Relaxed surfaces of Ag2In2TeS3 (C2)

Miller indices refer to the conventional cell with roughly a = 13.2 Å, b = 6.0 Å, c = 6.2 Å, beta = 116.6°. A slab's termination, or an adsorbate's site, needn't be the most stable one. Unless it was free, the lattice is the bulk crystal's, which may come from another functional.

A (001) slab (6 Ag, 6 In, 9 S and 3 Te atoms), relaxed in r2SCAN+rVV10 with the first 10 atoms held:
24
Lattice="5.8918 0 0 2.9459 6.4412 0 0 0 29.8888" pbc="T T F"
Ag 5.897 4.928 11.896
S 1.297 0.263 12.596
In 2.747 2.147 13.248
S 7.272 4.098 13.851
In 8.639 6.048 14.454
S 4.243 1.492 15.106
Ag 5.897 3.268 15.806
Te 4.389 5.464 16.549
Ag 2.951 1.219 17.293
S 7.189 2.995 17.992
S 4.307 4.039 7.201
S 1.313 1.477 8.145
In 5.36 5.78 8.438
In 2.735 3.328 8.925
S 7.335 5.332 9.79
Ag 6.157 0.735 10.302
Te 4.355 2.735 11.104
In 2.729 4.896 18.657
S 4.349 0.464 19.27
In 5.841 2.348 20.014
S 4.385 4.381 20.461
Ag 2.529 0.29 20.926
Ag 2.789 3.125 21.704
Te 0.818 1.639 22.537

A (101) slab (10 Ag, 10 In, 15 S and 5 Te atoms), relaxed in r2SCAN+rVV10:
40
Lattice="5.8918 0 0 0 16.5204 0 0 0 22.9506" pbc="T T F"
Te 1.173 14.882 6.654
S 1.268 10.628 6.833
S 1.429 6.56 7.091
S 1.382 2.596 7.354
In 2.35 8.759 7.75
Ag 2.435 12.667 7.664
Ag 2.529 0.349 7.826
In 2.469 4.624 8.11
In 5.841 14.855 9.06
Ag 0.372 10.958 9.153
S 4.402 12.801 9.236
In 5.737 2.347 9.283
S 4.552 4.577 9.346
Ag 0.414 6.51 9.441
Te 4.484 8.692 9.444
S 4.364 0.344 9.481
In 2.936 12.861 11.21
S 1.368 14.798 11.205
Ag 2.939 5.003 11.292
Te 1.529 2.602 11.475
S 1.464 10.862 11.475
Ag 2.939 0.2 11.658
S 1.368 6.926 11.746
In 2.936 8.862 11.741
S 4.364 4.859 13.469
Te 4.484 13.032 13.507
Ag 0.414 15.213 13.51
S 4.552 0.626 13.605
In 5.737 2.856 13.668
S 4.402 8.923 13.715
Ag 0.372 10.766 13.797
In 5.841 6.868 13.891
In 2.469 0.579 14.841
Ag 2.529 4.854 15.124
In 2.35 12.964 15.201
Ag 2.435 9.056 15.286
S 1.382 2.607 15.597
S 1.429 15.164 15.86
S 1.268 11.095 16.118
Te 1.173 6.842 16.297

A (20-1) slab (6 Ag, 6 In, 9 S and 3 Te atoms), relaxed in r2SCAN+rVV10 with the first 10 atoms held:
24
Lattice="5.8918 0 0 2.9459 6.548 0 0 0 29.3111" pbc="T T F"
Ag 2.951 3.018 11.495
S 4.243 1.061 12.508
In 5.693 5.707 13.02
Te 7.335 3.649 13.726
In 5.693 1.591 14.431
S 4.243 6.237 14.943
Ag 2.951 4.28 15.956
S 4.327 2.199 16.38
Ag 2.951 0.118 16.803
S 7.189 4.709 17.816
S 4.095 3.915 7.332
Te 7.472 6.314 7.961
In 3.101 2.029 8.42
In 5.75 4.456 9.046
S 1.145 2.417 9.812
Ag 5.554 0.337 10.456
S 4.362 5.095 11.03
In 5.712 2.792 18.344
Te 1.415 0.676 19.097
In 2.614 5.202 19.894
S 4.15 3.222 20.258
Ag 3.398 0.883 20.979
Ag 5.805 4.453 21.414
S 7.652 5.716 22.127

A (100) slab (12 Ag, 12 In, 18 S and 6 Te atoms), relaxed in r2SCAN+rVV10 with the first 24 atoms held:
48
Lattice="6.0483 0 0 0 11.7835 0 0 0 31.6399" pbc="T T F"
In 1.534 0.199 11.479
In 1.534 6.09 11.479
S 0.115 1.565 12.947
Te 3.139 4.449 12.947
S 0.115 7.457 12.947
Te 3.139 10.341 12.947
In 4.744 0.199 14.415
In 4.744 6.09 14.415
Ag 1.484 2.94 14.57
Ag 1.484 8.832 14.57
S 3.311 1.649 15.802
S 0.057 4.595 15.838
S 3.311 7.54 15.802
S 0.057 10.486 15.838
Ag 1.885 5.886 17.07
Ag 1.885 11.778 17.07
In 4.672 3.145 17.225
In 4.672 9.036 17.225
Te 0.23 1.503 18.693
S 3.254 4.511 18.693
Te 0.23 7.395 18.693
S 3.254 10.403 18.693
In 1.835 3.145 20.161
In 1.835 9.036 20.161
Te 5.403 8.056 6.977
S 3.641 9.77 7.173
In 1.622 8.961 8.546
In 2.728 3.932 8.732
Ag 4.84 6.203 8.958
Ag 4.116 11.35 9.037
S 2.998 1.528 9.959
S 0.322 4.539 9.964
S 0.259 10.485 9.96
S 2.955 7.511 10.057
Ag 4.771 2.93 11.179
Ag 4.816 8.88 11.258
Ag 4.601 5.935 20.382
Ag 4.646 11.767 20.461
S 0.412 4.564 21.584
S 3.046 1.593 21.676
S 3.109 7.538 21.68
S 0.37 10.364 21.681
Ag 5.3 8.403 22.603
Ag 4.574 3.258 22.682
In 0.64 0.984 22.908
In 1.745 6.014 23.094
S 5.775 6.824 24.467
Te 4.013 5.11 24.664

A (100) slab (6 Ag, 6 In, 9 S and 3 Te atoms), relaxed in r2SCAN+rVV10:
24
Lattice="5.8918 0 0 0 6.0483 0 0 0 31.6766" pbc="T T F"
S 1.109 0.097 6.815
Ag 2.824 5.836 8.45
In 0.218 1.184 8.668
Te 1.492 3.374 9.739
S 4.371 0.336 10.23
In 5.651 4.635 11.475
Ag 2.577 1.729 11.646
S 4.254 3.212 12.927
S 1.299 6.026 12.899
Ag 0.127 1.85 14.158
In 2.801 4.672 14.344
Te 4.453 0.23 15.838
S 1.41 3.254 15.838
In 2.801 1.835 17.333
Ag 0.127 4.657 17.519
S 4.254 3.296 18.75
S 1.299 0.481 18.778
Ag 2.577 4.778 20.031
In 5.651 1.872 20.202
S 4.371 0.123 21.447
Te 1.492 3.134 21.938
In 0.218 5.324 23.009
Ag 2.824 0.672 23.226
S 1.109 0.362 24.861

A (001) slab (8 Ag, 8 In, 12 S and 4 Te atoms), relaxed in r2SCAN+rVV10 with the first 11 atoms held:
32
Lattice="5.8918 0 0 2.9459 6.4412 0 0 0 35.285" pbc="T T F"
In 8.639 6.048 14.454
S 4.243 1.492 15.106
Ag 5.897 3.268 15.806
Te 4.389 5.464 16.549
Ag 2.951 1.219 17.293
S 7.189 2.995 17.992
In 2.747 4.879 18.645
S 4.327 0.389 19.247
In 5.693 2.339 19.85
S 4.243 4.224 20.502
Ag 5.897 6 21.202
S 4.345 3.985 7.153
S 1.33 1.435 8.097
In 5.376 5.736 8.394
In 2.759 3.284 8.868
S 7.378 5.307 9.711
Ag 6.206 0.695 10.273
Te 4.371 2.687 11.054
Ag 5.915 4.888 11.769
S 1.32 0.238 12.564
In 2.764 2.154 13.212
S 7.247 4.097 13.813
Te 1.446 1.774 21.972
Ag 2.985 3.993 22.713
S 7.161 5.7 23.467
In 5.668 1.165 24.071
S 4.334 3.172 24.699
In 5.811 5.052 25.483
S 1.414 0.65 25.898
Ag 2.517 2.997 26.36
Ag 2.764 5.836 27.143
Te 6.701 4.333 27.993

A (20-1) slab (8 Ag, 8 In, 12 S and 4 Te atoms), relaxed in r2SCAN+rVV10 with the first 11 atoms held:
32
Lattice="5.8918 0 0 2.9459 6.548 0 0 0 34.6192" pbc="T T F"
Te 7.335 3.649 13.726
In 5.693 1.591 14.431
S 4.243 6.237 14.943
Ag 2.951 4.28 15.956
S 4.327 2.199 16.38
Ag 2.951 0.118 16.803
S 7.189 4.709 17.816
In 5.693 2.807 18.328
Te 1.443 0.749 19.034
In 2.747 5.239 19.739
S 4.243 3.337 20.251
S 4.097 3.923 7.292
Te 7.47 6.327 7.904
In 3.101 2.041 8.384
In 5.759 4.464 8.998
S 1.151 2.435 9.785
Ag 5.54 0.361 10.399
S 4.362 5.124 10.972
Ag 2.969 3.069 11.449
S 4.245 1.054 12.456
In 5.666 5.708 12.979
Ag 2.988 1.363 21.294
S 7.261 5.795 21.724
Ag 5.776 3.761 22.215
S 1.317 1.835 23.136
In 8.663 6.469 23.646
Te 4.348 4.374 24.508
In 2.605 2.321 25.231
S 4.157 0.352 25.568
Ag 6.393 4.577 26.343
Ag 5.801 1.579 26.741
S 1.761 2.82 27.474
